Relaxed point defects in Al2PI2Br (I-42d)

Each is one defect in a periodic cell, named by the atoms that it adds and removes. Nearby atoms may have rearranged, and its site needn't be the most stable one. Unless it was free, the lattice is the bulk crystal's, which may come from another functional.

Te in place of one I atom (Al16Br8I15P8Te, charge -1), relaxed in r2SCAN:
48
Lattice="-11.5606 0 0 0 -11.5606 0 -5.7803 -5.7803 11.3018" pbc="T T T"
Al -2.714 -11.607 0.111
Al -8.846 -11.53 0.119
Br -7.409 -10.272 1.322
I -10.058 -7.197 1.333
Br -4.089 -1.349 1.349
P -1.39 -10.126 1.424
I -4.228 -7.2 1.392
I -7.378 -4.341 1.355
I -1.525 -4.336 1.364
P -10.203 -1.427 1.44
Al -11.472 -11.442 2.784
Al -2.752 -8.654 2.815
Al -8.819 -2.89 2.814
Al -11.574 -5.796 2.974
I -4.244 -10.1 4.227
P -12.946 -7.225 4.241
P -10.195 -4.341 4.233
I -7.301 -13.081 4.257
I -13.076 -13.03 4.269
Te -9.944 -10.093 4.277
Br -7.424 -7.038 4.293
Br -4.102 -4.439 4.305
Al -14.282 -5.74 5.541
Al -11.531 -8.618 5.645
Al -8.858 -5.834 5.557
Al -11.54 -3.053 5.729
Br -10.225 -13.293 7.009
Br -12.949 -9.789 7.005
I -4.348 -7.286 7.03
P -10.131 -7.171 7.047
I -4.354 -13.12 7.075
I -7.173 -9.982 7.072
P -13.014 -4.408 7.06
I -7.257 -4.262 7.053
Al -11.565 -5.801 8.313
Al -14.456 -14.596 8.481
Al -8.672 -8.526 8.452
Al -5.789 -5.773 8.634
P -15.9 -15.966 9.907
I -10.126 -15.843 9.937
Br -7.133 -13.281 9.946
I -12.998 -13.143 9.911
I -10.121 -9.992 9.885
Br -16.015 -9.831 9.949
I -13.034 -7.308 9.912
P -7.228 -7.158 9.891
Al -5.844 -14.635 11.228
Al -17.297 -8.478 11.232

Te in place of one I atom (Al16Br8I15P8Te, charge +1), loosely relaxed in r2SCAN:
48
Lattice="-11.5606 0 0 0 -11.5606 0 -5.7803 -5.7803 11.3018" pbc="T T T"
Al -8.865 -11.542 0.064
Al -2.724 -0.083 0.111
Br -7.52 -10.233 1.321
P -1.298 -10.183 1.413
I -10.022 -7.226 1.359
I -7.32 -4.363 1.388
I -1.526 -4.346 1.391
P -10.153 -1.491 1.409
Br -4.08 -1.32 1.421
I -4.44 -7.504 1.651
Al -11.494 -11.621 2.709
Al -8.741 -2.897 2.83
Al -2.434 -8.75 2.923
Al -11.489 -5.733 2.947
Te -4.758 -9.384 3.726
I -7.275 -13.01 4.244
I -13.091 -12.985 4.288
I -9.998 -10.15 4.301
P -12.83 -7.172 4.254
Br -7.559 -7.076 4.292
Br -4.09 -4.515 4.271
P -10.166 -4.288 4.251
Al -8.878 -5.789 5.598
Al -14.272 -5.744 5.571
Al -11.541 -8.515 5.747
Al -11.516 -3.041 5.766
Br -13.012 -9.863 6.822
Br -10.212 -13.25 7.014
I -7.173 -10.011 7.03
I -7.232 -4.254 7.032
I -4.37 -13.123 7.061
I -4.296 -7.278 7.083
P -10.107 -7.172 7.102
P -12.997 -4.404 7.069
Al -11.579 -5.804 8.352
Al -14.447 -14.575 8.469
Al -8.625 -8.559 8.472
Al -5.798 -5.769 8.629
P -15.905 -15.953 9.874
I -10.098 -15.862 9.938
I -12.984 -13.114 9.876
I -10.108 -10.031 9.861
P -7.211 -7.177 9.904
Br -16.011 -9.914 9.952
I -12.995 -7.328 9.952
Br -7.233 -13.268 10.093
Al -5.796 -14.613 11.215
Al -17.282 -8.535 11.204

Te in place of one I atom (Al16Br8I15P8Te, charge +3), loosely relaxed in r2SCAN:
48
Lattice="-11.5606 0 0 0 -11.5606 0 -5.7803 -5.7803 11.3018" pbc="T T T"
Al -11.445 -8.908 0.061
Br -7.544 -10.168 1.238
I -9.901 -7.128 1.278
Br -4.003 -1.297 1.301
P -1.226 -10.304 1.406
I -1.465 -4.147 1.436
P -10.141 -1.43 1.352
I -7.112 -4.294 1.591
Al -2.25 -8.349 2.238
I -4.723 -8.283 2.427
Al -8.807 -2.857 2.707
Al -11.502 -11.682 2.772
Al -11.398 -5.633 2.877
I -6.725 -13.086 3.976
P -12.805 -7.114 4.048
I -9.985 -10.09 4.2
Br -4.071 -4.47 4.155
P -10.103 -4.197 4.227
I -13.126 -12.943 4.357
Br -7.531 -7.112 4.413
Te -6.186 -10.438 4.681
Al -14.228 -5.697 5.419
Al -11.59 -8.476 5.607
Al -8.849 -5.705 5.595
Al -11.507 -2.986 5.744
Br -13.012 -9.772 6.774
Br -10.094 -13.204 6.887
I -4.274 -7.27 6.927
P -10.16 -7.11 6.998
P -12.989 -4.383 7.003
I -7.208 -4.153 6.991
I -4.362 -13.075 7.129
I -7.312 -10.425 7.287
Al -11.588 -5.757 8.325
Al -14.375 -14.526 8.448
Al -8.726 -8.401 8.424
Al -5.744 -5.73 8.49
P -15.904 -15.896 9.791
I -12.861 -13.082 9.812
I -9.999 -10.032 9.803
P -7.143 -7.158 9.762
I -10.072 -15.809 9.892
Br -15.921 -9.895 9.938
I -13.013 -7.303 9.898
Al -17.242 -8.512 11.129
Br -7.586 -13.203 11.176
Al -14.642 -17.275 11.287
Al -8.441 -5.84 11.276

Te in place of one I atom (Al16Br8I15P8Te, atomic moments summing to 0.6 μB), loosely relaxed in r2SCAN:
48
Lattice="-11.5606 0 0 0 -11.5606 0 -5.7803 -5.7803 11.3018" pbc="T T T"
Al -8.837 -11.563 0.053
Al -2.708 -0.066 0.112
Br -7.418 -10.297 1.278
P -1.376 -10.123 1.415
I -10.018 -7.265 1.424
I -4.218 -7.221 1.396
I -1.517 -4.357 1.362
P -10.209 -1.459 1.37
Br -4.055 -1.373 1.37
I -7.259 -4.245 1.515
Al -11.482 -11.509 2.7
Al -2.758 -8.675 2.823
Al -8.882 -2.87 2.823
Al -11.585 -5.793 2.987
Te -9.868 -9.98 4.133
I -4.226 -10.135 4.239
P -10.211 -4.338 4.247
I -13.024 -12.971 4.291
I -7.627 -12.84 4.345
P -12.938 -7.247 4.251
Br -7.442 -7.047 4.297
Br -4.044 -4.455 4.283
Al -14.272 -5.758 5.566
Al -8.846 -5.809 5.568
Al -11.52 -8.563 5.696
Al -11.535 -3.056 5.769
I -4.358 -13.128 7.012
I -7.264 -9.97 6.998
Br -12.82 -9.92 6.965
I -4.353 -7.318 7.016
I -7.247 -4.236 7.029
Br -10.285 -13.285 7.104
P -10.121 -7.143 7.068
P -13.022 -4.404 7.078
Al -11.571 -5.785 8.336
Al -14.472 -14.57 8.47
Al -8.697 -8.521 8.474
Al -5.787 -5.779 8.603
P -15.9 -15.973 9.878
I -13.058 -13.111 9.939
I -10.1 -10.019 9.911
Br -16.006 -9.893 9.942
I -13.018 -7.354 9.888
P -7.228 -7.163 9.869
I -10.125 -15.848 9.962
Br -7.084 -13.243 9.956
Al -5.826 -14.641 11.207
Al -5.752 -8.523 11.181

Te in place of one I atom (Al16Br8I15P8Te, charge +2, atomic moments summing to 0.6 μB), loosely relaxed in r2SCAN:
48
Lattice="-11.5606 0 0 0 -11.5606 0 -5.7803 -5.7803 11.3018" pbc="T T T"
Al -2.757 -0.033 0.042
Br -7.689 -10.159 1.29
P -1.277 -10.16 1.321
I -10.013 -7.179 1.313
I -1.562 -4.346 1.279
P -10.153 -1.483 1.323
I -7.273 -4.342 1.363
Br -4.118 -1.192 1.421
Al -11.482 -11.613 2.608
I -4.851 -8.775 2.801
Al -8.717 -2.857 2.754
Al -11.5 -5.678 2.862
Al -2.27 -8.873 3.007
I -13.074 -13.068 4.139
Br -4.123 -4.538 4.11
I -7.336 -12.911 4.203
P -12.844 -7.109 4.216
P -10.166 -4.246 4.166
I -10.054 -10.13 4.284
Br -7.615 -7.089 4.286
Te -3.455 -10.172 4.987
Al -14.305 -5.656 5.497
Al -8.901 -5.73 5.54
Al -11.515 -8.422 5.699
Al -11.489 -3.021 5.714
Br -10.256 -13.186 6.974
I -4.409 -13.121 6.965
I -7.201 -9.974 6.994
Br -12.916 -9.868 6.972
I -4.338 -7.194 6.997
P -13.015 -4.344 7.001
I -7.254 -4.185 6.958
P -10.125 -7.088 7.074
Al -11.597 -5.712 8.325
Al -14.449 -14.525 8.411
Al -8.667 -8.523 8.419
Al -5.876 -5.703 8.58
P -15.94 -15.895 9.783
I -13.023 -13.062 9.846
I -10.202 -9.968 9.781
P -7.25 -7.149 9.849
I -10.122 -15.749 9.922
Br -15.988 -9.856 9.867
I -12.992 -7.257 9.915
Br -7.263 -13.212 10.033
Al -5.8 -14.532 11.136
Al -5.738 -8.517 11.125
Al -14.705 -17.288 11.269
